Relaxed structures from a DFT study of SiCl4 adsorbed on GaN(10-10), with one NH2 on each top Ga and one H on each top N

They can include metastable forms and reference structures, such as a clean host or a free molecule. Learned potentials proposed many of the starting structures, and made any amorphous part.

A slab (Cl4Ga48H36N60Si), relaxed in r2SCAN+rVV10 with the first 72 atoms held:
149
Lattice="10.8451 0 0 -4.9375 9.0948 0 0 0 35" pbc="T T F"
H 2.153 0.94 5
H 4.947 2.454 5.001
H 7.739 3.969 5
H -0.313 5.485 5.001
H 2.476 7.003 5
H 5.271 8.517 5.001
H 4.32 0.944 5.148
H 7.113 2.458 5.148
H -0.94 3.975 5.149
H 1.854 5.49 5.149
H 4.644 7.007 5.148
H -3.407 8.523 5.148
N 1.445 0.383 5.471
N 4.237 1.899 5.471
N 7.03 3.414 5.471
N -1.023 4.93 5.472
N 1.769 6.446 5.472
N 4.561 7.962 5.471
H 8.385 1.216 6.479
H 0.332 2.733 6.479
H 3.125 4.248 6.479
H 5.918 5.764 6.479
H -2.135 7.279 6.479
H 0.656 8.796 6.479
Ga 1.394 0.711 7.309
Ga 4.186 2.227 7.309
Ga 6.979 3.743 7.309
Ga -1.074 5.258 7.309
Ga 1.718 6.775 7.31
Ga 4.51 8.29 7.309
N 8.537 0.934 7.448
N 0.484 2.45 7.448
N 3.276 3.966 7.448
N 6.068 5.481 7.448
N -1.985 6.997 7.448
N 0.807 8.513 7.448
Ga 6.809 0.778 8.312
N 3.084 0.95 8.274
Ga -1.244 2.294 8.312
N 5.876 2.466 8.274
Ga 1.548 3.81 8.312
N 8.668 3.982 8.274
Ga 4.341 5.326 8.312
N 0.615 5.498 8.275
Ga -3.712 6.841 8.312
N 3.407 7.013 8.274
Ga -0.92 8.357 8.312
N 6.199 8.529 8.274
N 7.122 0.198 10.128
Ga 2.789 1.514 10.105
N -0.93 1.714 10.127
Ga 5.582 3.03 10.106
N 1.862 3.23 10.127
Ga 8.374 4.546 10.106
N 4.654 4.745 10.127
Ga 0.321 6.062 10.106
N -3.399 6.261 10.127
Ga 3.113 7.577 10.106
N -0.607 7.777 10.128
Ga 5.905 9.093 10.105
Ga 5.421 0.001 11.048
N 1.697 0.198 11.031
Ga 8.213 1.517 11.047
N 4.489 1.714 11.031
Ga 0.16 3.033 11.048
N 7.282 3.229 11.032
Ga 2.952 4.549 11.048
N -0.771 4.745 11.031
Ga 5.745 6.064 11.048
N 2.021 6.261 11.031
Ga -2.309 7.58 11.048
N 4.813 7.777 11.031
Ga 1.392 0.757 12.866
N 8.521 0.956 12.875
Ga 4.184 2.275 12.862
N 0.464 2.47 12.877
Ga 6.979 3.791 12.862
N 3.252 3.986 12.874
Ga -1.073 5.305 12.862
N 6.049 5.504 12.873
Ga 1.718 6.822 12.864
N -2.003 7.018 12.879
Ga 4.511 8.339 12.862
N 0.787 8.534 12.882
Ga 6.823 0.762 13.791
N 3.096 0.952 13.785
Ga -1.233 2.272 13.804
N 5.887 2.469 13.778
Ga 1.555 3.784 13.807
N -2.162 3.986 13.777
Ga 4.346 5.306 13.791
N 0.629 5.504 13.787
Ga 7.138 6.822 13.801
N 3.418 7.023 13.788
Ga -0.916 8.335 13.8
N 6.206 8.534 13.79
Ga 10.832 0.013 15.614
N 7.133 0.206 15.628
Ga 2.781 1.53 15.606
N 9.913 1.706 15.634
Ga 5.574 3.062 15.594
N 1.856 3.217 15.632
Ga -2.481 4.569 15.593
N 4.641 4.747 15.605
Ga 0.308 6.07 15.605
N -3.4 6.268 15.621
Ga 3.114 7.599 15.606
N -0.61 7.776 15.652
Ga 5.428 0.003 16.506
N 1.707 0.169 16.465
N 4.51 1.699 16.474
N 7.295 3.211 16.459
N -0.752 4.707 16.462
N 2.036 6.241 16.471
N 4.831 7.744 16.5
Ga 8.236 1.52 16.595
Ga 0.179 2.994 16.618
Ga 2.973 4.498 16.589
Ga 5.762 6.006 16.589
Ga -2.31 7.558 16.611
H 1.632 0.449 17.449
H 4.301 2.039 17.422
H 7.096 3.624 17.385
H -0.898 5.04 17.418
H 1.897 6.485 17.45
H 4.658 8.03 17.465
N 6.077 5.217 18.245
H -2.465 5.827 18.234
N 3.284 3.921 18.335
N -2.095 6.774 18.3
N 8.319 0.993 18.416
N 0.42 2.712 18.427
N 0.892 8.753 18.41
H 5.345 4.572 18.527
H 1.872 9.084 18.607
H 9.273 0.808 18.716
H 2.441 3.465 18.685
H 0.766 7.803 18.749
H 0.875 1.91 18.846
H 5.15 0.191 18.971
H 8.04 1.773 19.01
H 3.489 4.661 18.998
H 6.303 5.796 19.044
H -0.254 3.102 19.074
Cl 2.948 0.444 19.342
Si -2.107 7.089 19.973
Cl -2.129 4.965 20.507
Cl -3.882 7.568 20.93
Cl -0.401 7.477 21.091

A slab (Cl4Ga48H36N60Si), relaxed in r2SCAN+rVV10 with the first 72 atoms held:
149
Lattice="10.8451 0 0 -4.9375 9.0948 0 0 0 35" pbc="T T F"
H 2.153 0.94 5
H 4.947 2.454 5.001
H 7.739 3.969 5
H -0.313 5.485 5.001
H 2.476 7.003 5
H 5.271 8.517 5.001
H 4.32 0.944 5.148
H 7.113 2.458 5.148
H -0.94 3.975 5.149
H 1.854 5.49 5.149
H 4.644 7.007 5.148
H -3.407 8.523 5.148
N 1.445 0.383 5.471
N 4.237 1.899 5.471
N 7.03 3.414 5.471
N -1.023 4.93 5.472
N 1.769 6.446 5.472
N 4.561 7.962 5.471
H 8.385 1.216 6.479
H 0.332 2.733 6.479
H 3.125 4.248 6.479
H 5.918 5.764 6.479
H -2.135 7.279 6.479
H 0.656 8.796 6.479
Ga 1.394 0.711 7.309
Ga 4.186 2.227 7.309
Ga 6.979 3.743 7.309
Ga -1.074 5.258 7.309
Ga 1.718 6.775 7.31
Ga 4.51 8.29 7.309
N 8.537 0.934 7.448
N 0.484 2.45 7.448
N 3.276 3.966 7.448
N 6.068 5.481 7.448
N -1.985 6.997 7.448
N 0.807 8.513 7.448
Ga 6.809 0.778 8.312
N 3.084 0.95 8.274
Ga -1.244 2.294 8.312
N 5.876 2.466 8.274
Ga 1.548 3.81 8.312
N 8.668 3.982 8.274
Ga 4.341 5.326 8.312
N 0.615 5.498 8.275
Ga -3.712 6.841 8.312
N 3.407 7.013 8.274
Ga -0.92 8.357 8.312
N 6.199 8.529 8.274
N 7.122 0.198 10.128
Ga 2.789 1.514 10.105
N -0.93 1.714 10.127
Ga 5.582 3.03 10.106
N 1.862 3.23 10.127
Ga 8.374 4.546 10.106
N 4.654 4.745 10.127
Ga 0.321 6.062 10.106
N -3.399 6.261 10.127
Ga 3.113 7.577 10.106
N -0.607 7.777 10.128
Ga 5.905 9.093 10.105
Ga 5.421 0.001 11.048
N 1.697 0.198 11.031
Ga 8.213 1.517 11.047
N 4.489 1.714 11.031
Ga 0.16 3.033 11.048
N 7.282 3.229 11.032
Ga 2.952 4.549 11.048
N -0.771 4.745 11.031
Ga 5.745 6.064 11.048
N 2.021 6.261 11.031
Ga -2.309 7.58 11.048
N 4.813 7.777 11.031
Ga 1.395 0.759 12.862
N 8.516 0.955 12.876
Ga 4.187 2.275 12.863
N 0.463 2.47 12.876
Ga 6.979 3.791 12.864
N 3.255 3.986 12.876
Ga -1.075 5.306 12.864
N 6.048 5.502 12.876
Ga 1.717 6.822 12.863
N -2.006 7.018 12.876
Ga 4.51 8.338 12.862
N 0.786 8.534 12.876
Ga 6.815 0.757 13.798
N 3.097 0.956 13.785
Ga 9.608 2.273 13.799
N 5.888 2.472 13.788
Ga 1.555 3.788 13.797
N -2.165 3.987 13.788
Ga 4.347 5.303 13.797
N 0.626 5.503 13.784
Ga 7.14 6.819 13.799
N 3.42 7.018 13.782
Ga -0.914 8.335 13.799
N -4.633 8.534 13.782
Ga -0.009 0.02 15.599
N 7.11 0.195 15.626
Ga 2.784 1.534 15.603
N 9.905 1.713 15.626
Ga 5.576 3.048 15.608
N 1.852 3.226 15.624
Ga -2.477 4.562 15.608
N 4.644 4.74 15.625
Ga 0.314 6.081 15.603
N 7.437 6.255 15.626
Ga 3.106 7.598 15.598
N -0.619 7.773 15.627
N 1.716 0.174 16.478
N 4.509 1.688 16.487
N 7.302 3.203 16.493
N -0.75 4.721 16.487
N 2.041 6.239 16.477
N 4.832 7.754 16.472
Ga 8.221 1.473 16.59
Ga 0.168 2.993 16.589
Ga 2.955 4.514 16.584
Ga 5.747 6.029 16.581
Ga -2.306 7.543 16.587
Ga 0.489 9.054 16.59
H 1.535 0.546 17.416
H 4.329 2.06 17.425
H 7.123 3.567 17.434
H -0.93 5.093 17.426
H 1.86 6.613 17.415
H 4.654 8.127 17.411
N 8.547 0.783 18.317
N 0.491 2.322 18.323
N 3.256 3.863 18.328
N 6.033 5.402 18.337
N -2.005 6.895 18.333
N 0.801 8.369 18.32
H 7.829 0.104 18.564
H -0.231 1.655 18.589
H 2.558 3.163 18.572
H 5.304 4.732 18.581
H -2.725 6.221 18.586
H 0.073 7.703 18.574
H 8.539 1.484 19.05
H 5.991 6.134 19.038
H 0.513 3.026 19.053
H 3.222 4.568 19.057
H -2.021 7.61 19.053
H 0.832 9.06 19.061
Cl 5.788 2.456 20.323
Cl -2.076 3.906 20.302
Si 7.087 3.587 21.381
Cl 6.226 5.353 21.865
Cl 7.58 2.608 23.082

A slab (Cl4Ga48H36N60Si), relaxed in r2SCAN+rVV10 with the first 72 atoms held:
149
Lattice="10.8451 0 0 -4.9375 9.0948 0 0 0 35" pbc="T T F"
H 2.153 0.94 5
H 4.947 2.454 5.001
H 7.739 3.969 5
H -0.313 5.485 5.001
H 2.476 7.003 5
H 5.271 8.517 5.001
H 4.32 0.944 5.148
H 7.113 2.458 5.148
H -0.94 3.975 5.149
H 1.854 5.49 5.149
H 4.644 7.007 5.148
H -3.407 8.523 5.148
N 1.445 0.383 5.471
N 4.237 1.899 5.471
N 7.03 3.414 5.471
N -1.023 4.93 5.472
N 1.769 6.446 5.472
N 4.561 7.962 5.471
H 8.385 1.216 6.479
H 0.332 2.733 6.479
H 3.125 4.248 6.479
H 5.918 5.764 6.479
H -2.135 7.279 6.479
H 0.656 8.796 6.479
Ga 1.394 0.711 7.309
Ga 4.186 2.227 7.309
Ga 6.979 3.743 7.309
Ga -1.074 5.258 7.309
Ga 1.718 6.775 7.31
Ga 4.51 8.29 7.309
N 8.537 0.934 7.448
N 0.484 2.45 7.448
N 3.276 3.966 7.448
N 6.068 5.481 7.448
N -1.985 6.997 7.448
N 0.807 8.513 7.448
Ga 6.809 0.778 8.312
N 3.084 0.95 8.274
Ga -1.244 2.294 8.312
N 5.876 2.466 8.274
Ga 1.548 3.81 8.312
N 8.668 3.982 8.274
Ga 4.341 5.326 8.312
N 0.615 5.498 8.275
Ga -3.712 6.841 8.312
N 3.407 7.013 8.274
Ga -0.92 8.357 8.312
N 6.199 8.529 8.274
N 7.122 0.198 10.128
Ga 2.789 1.514 10.105
N -0.93 1.714 10.127
Ga 5.582 3.03 10.106
N 1.862 3.23 10.127
Ga 8.374 4.546 10.106
N 4.654 4.745 10.127
Ga 0.321 6.062 10.106
N -3.399 6.261 10.127
Ga 3.113 7.577 10.106
N -0.607 7.777 10.128
Ga 5.905 9.093 10.105
Ga 5.421 0.001 11.048
N 1.697 0.198 11.031
Ga 8.213 1.517 11.047
N 4.489 1.714 11.031
Ga 0.16 3.033 11.048
N 7.282 3.229 11.032
Ga 2.952 4.549 11.048
N -0.771 4.745 11.031
Ga 5.745 6.064 11.048
N 2.021 6.261 11.031
Ga -2.309 7.58 11.048
N 4.813 7.777 11.031
Ga 1.395 0.757 12.866
N 8.518 0.957 12.881
Ga 4.183 2.274 12.861
N 0.466 2.47 12.879
Ga 6.98 3.79 12.863
N 3.256 3.987 12.874
Ga -1.072 5.308 12.861
N 6.05 5.503 12.875
Ga 1.719 6.821 12.865
N -2.005 7.019 12.875
Ga 4.51 8.339 12.866
N 0.786 8.531 12.877
Ga 6.812 0.752 13.793
N 3.095 0.955 13.786
Ga -1.23 2.273 13.799
N 5.887 2.467 13.776
Ga 1.558 3.789 13.801
N -2.159 3.985 13.78
Ga 4.347 5.307 13.795
N 0.628 5.503 13.784
Ga 7.139 6.823 13.796
N 3.42 7.022 13.789
Ga -0.915 8.335 13.802
N 6.208 8.537 13.795
Ga -0.001 0.002 15.623
N 7.118 0.187 15.632
Ga 2.786 1.531 15.609
N 9.915 1.703 15.646
Ga 5.558 3.052 15.589
N 1.855 3.225 15.625
Ga -2.476 4.582 15.592
N 4.641 4.746 15.615
Ga 0.313 6.081 15.604
N 7.439 6.269 15.619
Ga 3.113 7.583 15.617
N -0.615 7.774 15.626
N 7.291 3.219 16.437
N 1.721 0.175 16.495
Ga 8.196 1.522 16.498
N 4.516 1.682 16.477
N -0.755 4.72 16.478
N 2.038 6.226 16.48
N 4.836 7.739 16.503
Ga 0.18 3.002 16.604
Ga 2.965 4.505 16.593
Ga 5.763 6.003 16.595
Ga -2.301 7.542 16.597
Ga 0.49 9.05 16.602
H 1.543 0.553 17.433
H 4.341 2.069 17.413
H 7.134 3.569 17.39
H -0.931 5.083 17.421
H 1.854 6.596 17.418
H 4.66 8.038 17.465
N 0.56 2.398 18.346
N 3.342 3.825 18.304
N 6.147 5.266 18.28
N -1.981 6.891 18.335
N 0.776 8.362 18.332
H 5.442 4.578 18.539
H 2.642 3.161 18.622
H -2.649 6.158 18.565
H -0.009 7.774 18.609
Cl 8.326 1.117 18.675
H -0.217 1.857 18.715
H 0.668 3.167 19.002
H 3.457 4.529 19.024
H 6.174 5.938 19.038
H 0.885 9.086 19.035
H -2.081 7.589 19.065
H 2.52 7.684 19.275
N 3.095 7.02 19.803
H 2.508 6.251 20.1
Cl 5.923 8.276 20.098
Si 4.22 7.515 20.955
Cl 4.752 5.841 21.99
Cl 3.583 8.933 22.27
